Relaxed structures from a DFT study of perovskite BaTiO3 with 1 Mg for Ti and 2 Ta for Ti in 8 formula units; lowest arrangement found, stress-free

They can include metastable forms, forms that only their symmetry keeps from distorting, and reference structures, such as a clean host or a free molecule. Many lattices were held, and may come from another functional. Learned potentials proposed many of the starting structures, and made any amorphous part.

A crystal, started in the perovskite structure (8 Ba, 1 Mg, 24 O, 2 Ta and 5 Ti atoms), loosely relaxed in PBEsol with the lattice free:
40
Lattice="8.0365 0.0026 -0.0046 0.0026 8.0291 -0.0006 -0.0046 -0.0006 8.0616" pbc="T T T"
Ba 7.998 3.971 0.049
Ba 4.035 0.03 0.056
Ba 7.999 0.037 0.056
Ba 4.03 3.966 0.056
Mg 2.007 2 2.004
O 4.141 1.982 1.979
O 7.913 1.984 1.979
O 6.028 4.025 1.991
O 2.015 4.072 1.991
O 0.003 6.008 1.991
Ta 2.005 6.015 2.042
O 4.035 6.009 1.99
O 2.015 7.957 1.991
O 6.03 7.951 1.988
Ti 6.023 2.083 2.108
Ti 6.02 6.071 2.108
Ba 4.027 0.038 4.006
Ba 8.01 0.045 3.998
O 6.027 2.025 4.012
Ba 4.024 3.983 4.016
Ba 8.011 3.984 4.01
O 2.028 6.022 4.02
O 6.05 6.028 3.957
O 2.013 2.011 4.088
O 6.047 0.058 6.004
O 0 2.023 6.026
Ta 2.001 2.003 6.041
O 4.034 2.024 6.024
O 2.029 4.041 6.036
O 6.048 4.071 6.004
O 0.084 6.04 6.019
O 4.077 6.04 6.014
O 2.032 8.021 6.034
Ti 6.015 1.924 6.102
Ti 5.92 5.94 6.131
Ti 1.908 6.018 6.089
O 2.011 2.01 7.98
O 6.025 2.021 7.952
O 2.025 6.022 8.021
O 6.045 6.026 7.984

A crystal, started in the perovskite structure (Ba8MgTa2Ti5O24), loosely relaxed in PBEsol with the lattice free:
{"group": "Cm", "cell": {"a": 11.375, "b": 11.364, "c": 8.063, "beta": 90.08}, "sites": [["Ba", "2a", 0.0034, 0, 0.4979], ["Ba", "2a", 0.0034, 0, 0.0089], ["Ba", "2a", 0.4945, 0, 0.0081], ["Ba", "2a", 0.495, 0, 0.4974], ["Ba", "4b", 0.2482, 0.246, 0.0081], ["Ba", "4b", 0.249, 0.2463, 0.4979], ["Mg", "2a", 0.2498, 0, 0.249], ["O", "2a", 0.2504, 0, 0.9907], ["O", "2a", 0.2505, 0, 0.5065], ["O", "2a", 0.2523, 0.5, 0.9999], ["O", "2a", 0.2526, 0.5, 0.4977], ["O", "4b", 0.0015, 0.2513, 0.4977], ["O", "4b", 0.0016, 0.2513, 0.9877], ["O", "4b", 0.1176, 0.1326, 0.2464], ["O", "4b", 0.1266, 0.1259, 0.7479], ["O", "4b", 0.127, 0.3768, 0.2493], ["O", "4b", 0.1315, 0.3786, 0.7475], ["O", "4b", 0.3742, 0.3761, 0.2494], ["O", "4b", 0.3769, 0.1247, 0.7479], ["O", "4b", 0.3803, 0.3727, 0.7476], ["O", "4b", 0.3826, 0.1323, 0.2463], ["Ta", "2a", 0.2497, 0, 0.7494], ["Ta", "2a", 0.25, 0.5, 0.2521], ["Ti", "2a", 0.2379, 0.5, 0.7528], ["Ti", "4b", 0.4929, 0.2563, 0.7607], ["Ti", "4b", 0.4996, 0.2501, 0.2651]]}

A crystal, started in the perovskite structure (Ba8MgTa2Ti5O24), loosely relaxed in PBEsol with the lattice free:
{"group": "Cm", "cell": {"a": 11.327, "b": 11.326, "c": 8.103, "beta": 90.08}, "sites": [["Ba", "2a", 0.0031, 0, 0.0158], ["Ba", "2a", 0.0033, 0, 0.4935], ["Ba", "2a", 0.4952, 0, 0.4923], ["Ba", "2a", 0.4963, 0, 0.0149], ["Ba", "4b", 0.2486, 0.2461, 0.4927], ["Ba", "4b", 0.2493, 0.2467, 0.0154], ["Mg", "2a", 0.2509, 0, 0.2493], ["O", "2a", 0.2509, 0, 0.5077], ["O", "2a", 0.251, 0, 0.9902], ["O", "2a", 0.2519, 0.5, 0.4994], ["O", "2a", 0.2519, 0.5, 0.9951], ["O", "4b", 0.0006, 0.2501, 0.4979], ["O", "4b", 0.0008, 0.2502, 0.9854], ["O", "4b", 0.1202, 0.133, 0.2465], ["O", "4b", 0.1251, 0.1258, 0.748], ["O", "4b", 0.1265, 0.3753, 0.7463], ["O", "4b", 0.1308, 0.3789, 0.2495], ["O", "4b", 0.3761, 0.3752, 0.7465], ["O", "4b", 0.3763, 0.3756, 0.2497], ["O", "4b", 0.3768, 0.1258, 0.7479], ["O", "4b", 0.384, 0.1309, 0.2462], ["Ta", "2a", 0.249, 0, 0.7502], ["Ta", "2a", 0.2492, 0.5, 0.7535], ["Ti", "2a", 0.2439, 0.5, 0.258], ["Ti", "4b", 0.4958, 0.2546, 0.2671], ["Ti", "4b", 0.4981, 0.2502, 0.7615]]}

A crystal, started in the perovskite structure (Ba8MgTa2Ti5O24), loosely relaxed in PBEsol with the lattice free:
{"group": "C2", "cell": {"a": 11.368, "b": 11.379, "c": 8.055, "beta": 90.06}, "sites": [["Ba", "4c", 0.0008, 0.9969, 0.2555], ["Ba", "4c", 0.0013, 0.5056, 0.7447], ["Ba", "4c", 0.2461, 0.7507, 0.7444], ["Ba", "4c", 0.2461, 0.7528, 0.2546], ["Mg", "2b", 0, 0.7505, 0.5], ["O", "4c", 0, 0.2477, 0.7489], ["O", "4c", 0.0001, 0.7498, 0.2423], ["O", "4c", 0.1214, 0.3687, 0.0023], ["O", "4c", 0.1232, 0.3732, 0.5006], ["O", "4c", 0.124, 0.1261, 0.4997], ["O", "4c", 0.1247, 0.6234, 0.0024], ["O", "4c", 0.1258, 0.8737, 0.9975], ["O", "4c", 0.1273, 0.12, 0.9974], ["O", "4c", 0.1323, 0.6176, 0.504], ["O", "4c", 0.1327, 0.8827, 0.496], ["O", "4c", 0.2485, 0.4987, 0.2524], ["O", "4c", 0.2487, 0.4987, 0.7632], ["Ta", "2a", 0, 0.7507, 0], ["Ta", "2b", 0, 0.2503, 0.5], ["Ti", "2a", 0, 0.2624, 0], ["Ti", "4c", 0.2436, 0.0075, 0.0083], ["Ti", "4c", 0.2499, 0.0008, 0.5144]]}

A crystal, started in the perovskite structure (Ba8MgTa2Ti5O24), relaxed in PBEsol with the lattice free:
{"group": "Cm", "cell": {"a": 11.394, "b": 11.371, "c": 8.034, "beta": 90.09}, "sites": [["Ba", "2a", 0.0062, 0, 0.5031], ["Ba", "2a", 0.0068, 0, 0.006], ["Ba", "2a", 0.4968, 0, 0.5021], ["Ba", "2a", 0.4973, 0, 0.0094], ["Ba", "4b", 0.252, 0.2454, 0.5024], ["Ba", "4b", 0.2523, 0.245, 0.0077], ["Mg", "2a", 0.2553, 0, 0.7541], ["O", "2a", 0.2572, 0.5, 0.9933], ["O", "2a", 0.2575, 0.5, 0.4965], ["O", "2a", 0.2579, 0, 0.0191], ["O", "2a", 0.258, 0, 0.4887], ["O", "4b", 0.0066, 0.2502, 0.5018], ["O", "4b", 0.0067, 0.2502, 0.0037], ["O", "4b", 0.1266, 0.1297, 0.7533], ["O", "4b", 0.1309, 0.1255, 0.2537], ["O", "4b", 0.1319, 0.3767, 0.7514], ["O", "4b", 0.1354, 0.3772, 0.2513], ["O", "4b", 0.3799, 0.3752, 0.7512], ["O", "4b", 0.3851, 0.1286, 0.7533], ["O", "4b", 0.3854, 0.3731, 0.251], ["O", "4b", 0.3866, 0.13, 0.2537], ["Ta", "4b", 0.0029, 0.2484, 0.7544], ["Ti", "2a", 0.2431, 0, 0.2543], ["Ti", "2a", 0.2436, 0.5, 0.2669], ["Ti", "2a", 0.2496, 0.5, 0.7661], ["Ti", "4b", 0.495, 0.2524, 0.2549]]}

A crystal, started in the perovskite structure (Ba8MgTa2Ti5O24), relaxed in r2SCAN+rVV10 with the lattice free:
{"group": "Cm", "cell": {"a": 11.428, "b": 11.404, "c": 8.055, "beta": 90.09}, "sites": [["Ba", "2a", 0.0063, 0, 0.5033], ["Ba", "2a", 0.0069, 0, 0.0055], ["Ba", "2a", 0.4971, 0, 0.5021], ["Ba", "2a", 0.4976, 0, 0.0089], ["Ba", "4b", 0.2523, 0.2454, 0.5026], ["Ba", "4b", 0.2525, 0.2451, 0.0072], ["Mg", "2a", 0.2552, 0, 0.7541], ["O", "2a", 0.257, 0.5, 0.9925], ["O", "2a", 0.2572, 0.5, 0.4964], ["O", "2a", 0.2576, 0, 0.0191], ["O", "2a", 0.2577, 0, 0.4887], ["O", "4b", 0.0064, 0.2501, 0.5023], ["O", "4b", 0.0066, 0.2502, 0.0032], ["O", "4b", 0.1263, 0.13, 0.7534], ["O", "4b", 0.131, 0.1253, 0.2537], ["O", "4b", 0.1318, 0.3768, 0.7517], ["O", "4b", 0.1357, 0.3775, 0.2515], ["O", "4b", 0.3801, 0.3749, 0.7515], ["O", "4b", 0.3853, 0.1289, 0.7534], ["O", "4b", 0.3856, 0.3727, 0.2512], ["O", "4b", 0.387, 0.1305, 0.2537], ["Ta", "4b", 0.0028, 0.2483, 0.7543], ["Ti", "2a", 0.2426, 0, 0.2542], ["Ti", "2a", 0.2434, 0.5, 0.2672], ["Ti", "2a", 0.2493, 0.5, 0.766], ["Ti", "4b", 0.4948, 0.2524, 0.2548]]}

A crystal, started in the perovskite structure (Ba8MgTa2Ti5O24), relaxed in LDA with the lattice free:
{"group": "Cm", "cell": {"a": 11.267, "b": 11.256, "c": 7.97, "beta": 90.05}, "sites": [["Ba", "2a", 0.007, 0, 0.5024], ["Ba", "2a", 0.0077, 0, 0.0067], ["Ba", "2a", 0.4977, 0, 0.5018], ["Ba", "2a", 0.4981, 0, 0.009], ["Ba", "4b", 0.2528, 0.2455, 0.502], ["Ba", "4b", 0.253, 0.2451, 0.0078], ["Mg", "2a", 0.2549, 0, 0.7541], ["O", "2a", 0.2567, 0.5, 0.9949], ["O", "2a", 0.2568, 0.5, 0.4972], ["O", "2a", 0.257, 0, 0.0184], ["O", "2a", 0.2571, 0, 0.4895], ["O", "4b", 0.0061, 0.2502, 0.5015], ["O", "4b", 0.0061, 0.2503, 0.0043], ["O", "4b", 0.1265, 0.1288, 0.7535], ["O", "4b", 0.1302, 0.1262, 0.2538], ["O", "4b", 0.1314, 0.3766, 0.7514], ["O", "4b", 0.1341, 0.3766, 0.2513], ["O", "4b", 0.3789, 0.3759, 0.7513], ["O", "4b", 0.3838, 0.1284, 0.7534], ["O", "4b", 0.3842, 0.3734, 0.2512], ["O", "4b", 0.3853, 0.1288, 0.2538], ["Ta", "4b", 0.0038, 0.2494, 0.7542], ["Ti", "2a", 0.2454, 0.5, 0.2657], ["Ti", "2a", 0.2464, 0, 0.2543], ["Ti", "2a", 0.2525, 0.5, 0.7653], ["Ti", "4b", 0.497, 0.2522, 0.2545]]}
